Relaxed surfaces of SrV2O6 (Pnma)

Miller indices refer to the conventional cell with roughly a = 9.7 Å, b = 3.7 Å, c = 12.6 Å. A slab's termination, or an adsorbate's site, needn't be the most stable one. Unless it was free, the lattice is the bulk crystal's, which may come from another functional.

A (001) slab with H added as an adsorbate (1 H, 48 O, 8 Sr and 16 V atoms, net moment 1 μB), relaxed in r2SCAN with the first 22 atoms held:
73
Lattice="7.2907 0 0 0 9.6885 0 0 0 27.4822" pbc="T T F"
O 0.909 8.82 6.617
O 4.554 8.82 6.618
O 2.733 6.719 6.973
O 6.378 6.719 6.974
O 0.908 5.178 7.282
O 4.554 5.176 7.283
V 0.909 7.312 7.3
V 4.554 7.312 7.301
O 2.73 3.166 7.359
O 6.377 3.165 7.359
V 2.726 4.835 7.718
V 6.371 4.834 7.718
Sr 0.907 1.401 7.791
Sr 4.553 1.401 7.791
O 0.909 7.563 8.896
O 4.554 7.562 8.897
O 2.73 0.337 9.23
O 6.376 0.336 9.23
O 2.729 5.06 9.35
O 6.374 5.06 9.35
O 0.907 2.787 9.849
O 4.551 2.787 9.849
V 6.375 9.686 10.85
V 2.73 -0.001 10.851
Sr 0.901 6.08 10.886
Sr 4.556 6.08 10.886
O 2.73 8.052 11.108
O 6.375 8.05 11.113
O 0.908 0.338 11.321
O 4.552 0.338 11.321
V 0.905 2.376 11.408
V 4.551 2.377 11.408
O 2.73 1.885 11.68
O 6.375 1.874 11.679
O 0.898 3.819 12.277
O 4.562 3.82 12.276
O 2.729 5.878 12.693
O 6.375 5.874 12.734
O 0.906 7.813 13.317
O 4.553 7.812 13.316
V 2.731 7.314 13.574
V 6.376 7.316 13.6
O 2.73 9.352 13.66
O 6.375 9.356 13.685
O 0.91 1.645 13.882
O 4.55 1.645 13.879
V 0.91 0.007 14.137
V 4.549 0.008 14.135
Sr 2.731 3.628 14.087
Sr 6.374 3.586 14.118
O 2.73 6.882 15.13
O 6.375 6.921 15.165
O 0.916 4.607 15.633
O 4.544 4.597 15.625
O 0.925 9.369 15.758
O 4.534 9.371 15.756
O 2.731 2.194 16.117
O 6.377 2.097 16.16
V 4.653 4.928 17.248
Sr 2.735 8.243 17.177
Sr 6.369 8.377 17.21
V 0.799 4.927 17.255
V 2.733 2.362 17.719
V 6.375 2.408 17.743
O 0.853 6.598 17.682
O 4.606 6.607 17.701
O 6.384 4.501 17.768
O 2.72 4.687 17.847
O 0.945 3.013 18.041
O 4.518 3.017 18.041
O 2.735 0.837 18.337
O 6.376 0.934 18.486
H 2.726 4.971 18.77

A (001) slab with H added as an adsorbate (1 H, 48 O, 8 Sr and 16 V atoms, net moment 1 μB), relaxed in r2SCAN with the first 22 atoms held:
73
Lattice="7.2907 0 0 0 9.6885 0 0 0 27.4822" pbc="T T F"
O 0.909 8.82 6.617
O 4.554 8.82 6.618
O 2.733 6.719 6.973
O 6.378 6.719 6.974
O 0.908 5.178 7.282
O 4.554 5.176 7.283
V 0.909 7.312 7.3
V 4.554 7.312 7.301
O 2.73 3.166 7.359
O 6.377 3.165 7.359
V 2.726 4.835 7.718
V 6.371 4.834 7.718
Sr 0.907 1.401 7.791
Sr 4.553 1.401 7.791
O 0.909 7.563 8.896
O 4.554 7.562 8.897
O 2.73 0.337 9.23
O 6.376 0.336 9.23
O 2.729 5.06 9.35
O 6.374 5.06 9.35
O 0.907 2.787 9.849
O 4.551 2.787 9.849
V 6.376 9.687 10.85
V 2.73 0 10.85
Sr 0.906 6.075 10.882
Sr 4.55 6.077 10.883
O 2.729 8.052 11.11
O 6.376 8.051 11.11
O 0.908 0.339 11.318
O 4.552 0.338 11.32
V 0.905 2.374 11.408
V 4.552 2.375 11.409
O 2.73 1.879 11.681
O 6.375 1.876 11.677
O 0.905 3.813 12.284
O 4.556 3.815 12.282
O 2.728 5.87 12.703
O 6.375 5.871 12.699
O 0.906 7.81 13.308
O 4.552 7.811 13.302
V 2.731 7.313 13.574
V 6.375 7.312 13.571
O 6.376 9.35 13.666
O 2.728 9.351 13.675
O 0.905 1.635 13.885
O 4.553 1.638 13.882
V 0.904 0 14.141
V 4.553 0.001 14.134
Sr 2.731 3.606 14.101
Sr 6.377 3.61 14.12
O 2.734 6.901 15.131
O 6.371 6.891 15.129
O 0.921 4.624 15.639
O 4.542 4.629 15.645
O 4.559 9.349 15.752
O 0.899 9.355 15.764
O 2.724 2.14 16.119
O 6.37 2.154 16.121
Sr 2.727 8.299 17.187
Sr 6.37 8.255 17.188
V 0.895 4.86 17.272
V 4.582 4.866 17.277
O 0.939 6.533 17.622
O 4.513 6.536 17.636
V 6.375 2.364 17.726
V 2.741 2.523 17.679
O 2.722 4.495 17.731
O 6.378 4.599 17.665
O 0.844 2.976 18.077
O 4.614 3.019 18.088
O 6.304 0.831 18.376
O 2.944 0.794 18.556
H 3.817 0.833 18.973

A (001) slab with H added as an adsorbate (1 H, 48 O, 8 Sr and 16 V atoms, net moment 1 μB), relaxed in r2SCAN with the first 22 atoms held:
73
Lattice="7.2907 0 0 0 9.6885 0 0 0 27.4822" pbc="T T F"
O 0.909 8.82 6.617
O 4.554 8.82 6.618
O 2.733 6.719 6.973
O 6.378 6.719 6.974
O 0.908 5.178 7.282
O 4.554 5.176 7.283
V 0.909 7.312 7.3
V 4.554 7.312 7.301
O 2.73 3.166 7.359
O 6.377 3.165 7.359
V 2.726 4.835 7.718
V 6.371 4.834 7.718
Sr 0.907 1.401 7.791
Sr 4.553 1.401 7.791
O 0.909 7.563 8.896
O 4.554 7.562 8.897
O 2.73 0.337 9.23
O 6.376 0.336 9.23
O 2.729 5.06 9.35
O 6.374 5.06 9.35
O 0.907 2.787 9.849
O 4.551 2.787 9.849
V 2.73 0.001 10.849
V 6.376 9.679 10.85
Sr 0.923 6.073 10.881
Sr 4.533 6.073 10.881
O 6.372 8.04 11.077
O 2.734 8.054 11.127
O 0.908 0.335 11.324
O 4.552 0.335 11.326
V 0.902 2.378 11.41
V 4.555 2.378 11.41
O 2.73 1.868 11.682
O 6.375 1.89 11.665
O 0.918 3.817 12.283
O 4.539 3.82 12.279
O 6.376 5.872 12.636
O 2.727 5.849 12.777
O 0.908 7.81 13.265
O 4.553 7.796 13.296
V 6.38 7.307 13.513
O 6.378 9.352 13.52
V 2.724 7.315 13.607
O 2.731 9.366 13.754
O 0.893 1.648 13.867
O 4.568 1.648 13.852
V 0.873 0.004 14.085
V 4.595 0.004 14.079
Sr 2.737 3.51 14.133
Sr 6.364 3.694 14.106
O 6.408 6.837 15.061
O 2.682 6.999 15.181
O 0.971 4.536 15.642
O 4.461 4.655 15.661
O 0.743 9.347 15.695
O 4.736 9.353 15.686
O 6.341 2.168 16.035
O 2.772 1.936 16.27
Sr 2.755 8.881 17.015
V 0.902 4.76 17.268
V 4.558 4.995 17.278
Sr 6.388 7.888 17.257
V 6.346 2.207 17.649
O 6.311 5.075 17.597
O 4.206 6.659 17.579
V 2.798 2.489 17.808
O 1.219 6.642 17.829
O 2.741 4.433 17.882
O 0.74 2.974 18.009
O 4.696 3.013 18.025
H 2.141 6.52 18.112
O 6.332 0.64 18.163
O 2.75 1.129 18.729

A (001) slab (48 O, 8 Sr and 16 V atoms), relaxed in r2SCAN with the first 22 atoms held:
72
Lattice="7.2907 0 0 0 9.6885 0 0 0 27.4822" pbc="T T F"
O 0.909 8.82 6.617
O 4.554 8.82 6.618
O 2.733 6.719 6.973
O 6.378 6.719 6.974
O 0.908 5.178 7.282
O 4.554 5.176 7.283
V 0.909 7.312 7.3
V 4.554 7.312 7.301
O 2.73 3.166 7.359
O 6.377 3.165 7.359
V 2.726 4.835 7.718
V 6.371 4.834 7.718
Sr 0.907 1.401 7.791
Sr 4.553 1.401 7.791
O 0.909 7.563 8.896
O 4.554 7.562 8.897
O 2.73 0.337 9.23
O 6.376 0.336 9.23
O 2.729 5.06 9.35
O 6.374 5.06 9.35
O 0.907 2.787 9.849
O 4.551 2.787 9.849
V 6.375 -0.001 10.85
V 2.73 -0.001 10.85
Sr 0.906 6.08 10.886
Sr 4.551 6.08 10.886
O 2.73 8.052 11.11
O 6.375 8.052 11.112
O 0.907 0.339 11.317
O 4.553 0.338 11.317
V 0.906 2.375 11.408
V 4.551 2.375 11.408
O 2.73 1.878 11.679
O 6.375 1.878 11.678
O 0.907 3.816 12.28
O 4.553 3.817 12.28
O 2.729 5.874 12.71
O 6.375 5.874 12.709
O 0.907 7.812 13.31
O 4.552 7.812 13.31
V 2.731 7.316 13.581
V 6.376 7.315 13.58
O 2.729 9.352 13.673
O 6.375 9.352 13.674
O 0.907 1.638 13.879
O 4.552 1.639 13.878
V 0.907 0.002 14.14
V 4.552 0.003 14.139
Sr 2.731 3.609 14.103
Sr 6.376 3.609 14.104
O 2.73 6.905 15.14
O 6.375 6.905 15.14
O 0.908 4.632 15.637
O 4.554 4.632 15.637
O 0.906 9.353 15.76
O 4.552 9.354 15.759
O 2.729 2.122 16.093
O 6.375 2.124 16.093
Sr 2.729 8.294 17.202
Sr 6.375 8.294 17.2
V 0.913 4.858 17.269
V 4.557 4.858 17.269
O 0.904 6.527 17.628
O 4.552 6.527 17.628
V 2.729 2.38 17.688
V 6.374 2.381 17.689
O 2.729 4.516 17.703
O 6.374 4.513 17.707
O 0.907 2.974 18.016
O 4.55 2.974 18.014
O 2.731 0.875 18.377
O 6.373 0.876 18.379
